Relaxed crystal structures

LiBiO3 (R-3), relaxed in r2SCAN+rVV10:
{"group": "R-3", "cell": {"a": 5.437, "c": 14.281}, "sites": [["Li", "6c", 0, 0, 0.3658], ["Bi", "6c", 0, 0, 0.1511], ["O", "18f", 0.3085, 0.0118, 0.2481]]}

Li2BaBi4O12 (R-3), relaxed in r2SCAN+rVV10:
{"group": "R-3", "cell": {"a": 5.522, "c": 31.757}, "sites": [["Ba", "3a", 0, 0, 0], ["Li", "6c", 0, 0, 0.1465], ["Bi", "6c", 0, 0, 0.2453], ["Bi", "6c", 0, 0, 0.4274], ["O", "18f", 0.3759, -0.0093, 0.0534], ["O", "18f", 0.6508, 0.0122, 0.1272]]}

Li2BaBi4O12 (C2/m), relaxed in r2SCAN+rVV10:
{"group": "C2/m", "cell": {"a": 5.587, "b": 9.6, "c": 10.622, "beta": 101.41}, "sites": [["Ba", "2a", 0, 0, 0], ["Li", "4i", 0.1683, 0, 0.4261], ["Bi", "8j", 0.0993, 0.3319, 0.2753], ["O", "4i", 0.4431, 0, 0.1615], ["O", "8j", 0.8643, 0.1897, 0.1608], ["O", "4i", 0.7881, 0, 0.3858], ["O", "8j", 0.3139, 0.1742, 0.3797]]}

LiLaBi4O12 (P21/m), relaxed in r2SCAN+rVV10:
{"group": "P2_1/m", "cell": {"a": 5.546, "b": 9.632, "c": 9.947, "beta": 99.57}, "sites": [["La", "2e", 0.2496, 0.25, -0.0011], ["Li", "2e", 0.3752, 0.25, 0.4353], ["Bi", "4f", 0.3272, 0.5825, 0.2656], ["Bi", "4f", 0.8315, 0.0835, 0.2682], ["O", "2e", 0.6595, 0.25, 0.1439], ["O", "2e", 0.1605, 0.75, 0.141], ["O", "4f", 0.1071, 0.4331, 0.1393], ["O", "4f", 0.6093, 0.9329, 0.1441], ["O", "2e", 0.0151, 0.25, 0.3727], ["O", "2e", 0.4966, 0.75, 0.3753], ["O", "4f", 0.5352, 0.4231, 0.3724], ["O", "4f", 0.0465, 0.9337, 0.377]]}

Bi2MgO6 (P-31m), relaxed in r2SCAN+rVV10:
{"group": "P-31m", "cell": {"a": 5.611, "c": 4.51}, "sites": [["Mg", "1a", 0, 0, 0], ["Bi", "2c", "1/3", "2/3", 0], ["O", "6k", 0.335, 0, 0.2258]]}

Na3LiBi4O12 (P21/m), relaxed in r2SCAN+rVV10:
{"group": "P2_1/m", "cell": {"a": 5.609, "b": 9.689, "c": 10.238, "beta": 101.2}, "sites": [["Na", "2e", 0.2511, 0.25, 0.0006], ["Na", "4f", 0.249, 0.6026, -0.0017], ["Li", "2e", 0.077, 0.25, 0.4327], ["Bi", "4f", 0.0192, 0.5818, 0.2749], ["Bi", "4f", 0.5165, 0.0823, 0.2779], ["O", "2e", 0.594, 0.25, 0.151], ["O", "2e", 0.0929, 0.75, 0.1482], ["O", "4f", 0.1662, 0.442, 0.1455], ["O", "4f", 0.6657, 0.941, 0.1502], ["O", "2e", 0.3991, 0.25, 0.3767], ["O", "2e", 0.9222, 0.75, 0.3806], ["O", "4f", 0.8786, 0.4227, 0.3779], ["O", "4f", 0.3686, 0.935, 0.3844]]}

SrBi4ZnO12 (P21/m), relaxed in r2SCAN+rVV10:
{"group": "P2_1/m", "cell": {"a": 5.558, "b": 9.68, "c": 10.11, "beta": 99.87}, "sites": [["Sr", "2e", 0.2523, 0.25, -0.0025], ["Zn", "2e", 0.3834, 0.25, 0.4298], ["Bi", "4f", 0.3265, 0.5819, 0.2624], ["Bi", "4f", 0.8373, 0.0827, 0.2671], ["O", "2e", 0.6696, 0.25, 0.1539], ["O", "2e", 0.1724, 0.75, 0.1453], ["O", "4f", 0.1065, 0.4351, 0.1431], ["O", "4f", 0.61, 0.9359, 0.1517], ["O", "2e", 0.0289, 0.25, 0.3762], ["O", "2e", 0.4995, 0.75, 0.3783], ["O", "4f", 0.539, 0.4201, 0.3744], ["O", "4f", 0.057, 0.9378, 0.3801]]}

Sr3Bi8ZnO24 (P-31m), relaxed in r2SCAN+rVV10:
{"group": "P-31m", "cell": {"a": 5.535, "c": 20.269}, "sites": [["Zn", "1a", 0, 0, 0], ["Sr", "2e", 0, 0, 0.2367], ["Sr", "1b", 0, 0, 0.5], ["Bi", "4h", "1/3", "2/3", 0.107], ["Bi", "4h", "1/3", "2/3", 0.3685], ["O", "6k", 0.3317, 0, 0.0543], ["O", "6k", 0.619, 0, 0.1654], ["O", "6k", 0.3689, 0, 0.311], ["O", "6k", 0.6296, 0, 0.4261]]}

Sr3Bi8CdO24 (P-31m), relaxed in r2SCAN+rVV10:
{"group": "P-31m", "cell": {"a": 5.554, "c": 20.62}, "sites": [["Cd", "1a", 0, 0, 0], ["Sr", "2e", 0, 0, 0.2423], ["Sr", "1b", 0, 0, 0.5], ["Bi", "4h", "1/3", "2/3", 0.1144], ["Bi", "4h", "1/3", "2/3", 0.3712], ["O", "6k", 0.3525, 0, 0.0603], ["O", "6k", 0.6252, 0, 0.1712], ["O", "6k", 0.37, 0, 0.3148], ["O", "6k", 0.6294, 0, 0.4277]]}

CaBi2O6 (P-31m), relaxed in HSEsol:
{"group": "P-31m", "cell": {"a": 5.466, "c": 4.971}, "sites": [["Ca", "1a", 0, 0, 0], ["Bi", "2d", "1/3", "2/3", 0.5], ["O", "6k", 0.3607, 0, 0.2742]]}

Ca2Bi3SbO12 (P312), relaxed in HSEsol:
{"group": "P312", "cell": {"a": 5.402, "c": 9.955}, "sites": [["Ca", "2g", 0, 0, 0.2465], ["Sb", "1c", "1/3", "2/3", 0], ["Bi", "1e", "2/3", "1/3", 0], ["Bi", "1d", "1/3", "2/3", 0.5], ["Bi", "1f", "2/3", "1/3", 0.5], ["O", "6l", 0.3592, 0.9861, 0.1095], ["O", "6l", 0.6411, 0.0002, 0.386]]}

Ca4Bi9CdSbO30 (P3), relaxed in HSEsol:
{"group": "P3", "cell": {"a": 5.441, "c": 24.638}, "sites": [["Cd", "1a", 0, 0, 0.0001], ["Ca", "1a", 0, 0, 0.1931], ["Ca", "1a", 0, 0, 0.396], ["Ca", "1a", 0, 0, 0.5988], ["Ca", "1a", 0, 0, 0.8016], ["Sb", "1b", "1/3", "2/3", 0.0947], ["Bi", "1c", "2/3", "1/3", 0.0943], ["Bi", "1b", "1/3", "2/3", 0.2944], ["Bi", "1c", "2/3", "1/3", 0.2949], ["Bi", "1b", "1/3", "2/3", 0.4974], ["Bi", "1c", "2/3", "1/3", 0.4974], ["Bi", "1b", "1/3", "2/3", 0.7002], ["Bi", "1c", "2/3", "1/3", 0.7001], ["Bi", "1b", "1/3", "2/3", 0.9032], ["Bi", "1c", "2/3", "1/3", 0.9024], ["O", "3d", 0.3545, 0.9856, 0.0512], ["O", "3d", 0.0133, 0.6384, 0.1385], ["O", "3d", 0.3598, 0.0007, 0.2489], ["O", "3d", 0.6392, -0.0005, 0.3404], ["O", "3d", 0.3604, 0.0001, 0.4516], ["O", "3d", 0.6397, 0, 0.5431], ["O", "3d", 0.3604, -0.0001, 0.6543], ["O", "3d", 0.64, 0.0001, 0.7459], ["O", "3d", 0.3614, -0.0009, 0.8569], ["O", "3d", 0.6459, 0.0012, 0.9479]]}

Ca4Bi9CdSbO30 (P3), relaxed in r2SCAN+rVV10:
{"group": "P3", "cell": {"a": 5.496, "c": 24.523}, "sites": [["Cd", "1a", 0, 0, 0.0004], ["Ca", "1a", 0, 0, 0.193], ["Ca", "1a", 0, 0, 0.396], ["Ca", "1a", 0, 0, 0.5988], ["Ca", "1a", 0, 0, 0.8016], ["Sb", "1b", "1/3", "2/3", 0.095], ["Bi", "1c", "2/3", "1/3", 0.0945], ["Bi", "1b", "1/3", "2/3", 0.2944], ["Bi", "1c", "2/3", "1/3", 0.2949], ["Bi", "1b", "1/3", "2/3", 0.4973], ["Bi", "1c", "2/3", "1/3", 0.4974], ["Bi", "1b", "1/3", "2/3", 0.7002], ["Bi", "1c", "2/3", "1/3", 0.7001], ["Bi", "1b", "1/3", "2/3", 0.9032], ["Bi", "1c", "2/3", "1/3", 0.9022], ["O", "3d", 0.3533, 0.984, 0.0507], ["O", "3d", 0.0147, 0.64, 0.1395], ["O", "3d", 0.3589, 0.001, 0.248], ["O", "3d", 0.6399, -0.0007, 0.3414], ["O", "3d", 0.3594, 0.0001, 0.4506], ["O", "3d", 0.6406, -0.0001, 0.5441], ["O", "3d", 0.3595, -0.0001, 0.6534], ["O", "3d", 0.6409, 0.0002, 0.7469], ["O", "3d", 0.3602, -0.0012, 0.8558], ["O", "3d", 0.6468, 0.0016, 0.9488]]}

Ca4Bi9CdSbO30 (P312), relaxed in r2SCAN+rVV10:
{"group": "P312", "cell": {"a": 5.496, "c": 24.525}, "sites": [["Cd", "1a", 0, 0, 0], ["Ca", "2g", 0, 0, 0.1985], ["Ca", "2g", 0, 0, 0.4015], ["Bi", "2h", "1/3", "2/3", 0.0974], ["Bi", "2i", "2/3", "1/3", 0.0973], ["Bi", "2h", "1/3", "2/3", 0.3003], ["Bi", "2i", "2/3", "1/3", 0.2996], ["Sb", "1d", "1/3", "2/3", 0.5], ["Bi", "1f", "2/3", "1/3", 0.5], ["O", "6l", 0.3546, -0.0001, 0.0511], ["O", "6l", 0.6395, 0.0001, 0.1442], ["O", "6l", 0.3591, -0.0009, 0.2532], ["O", "6l", 0.6418, 0.0011, 0.3467], ["O", "6l", 0.3585, 0.9846, 0.4553]]}
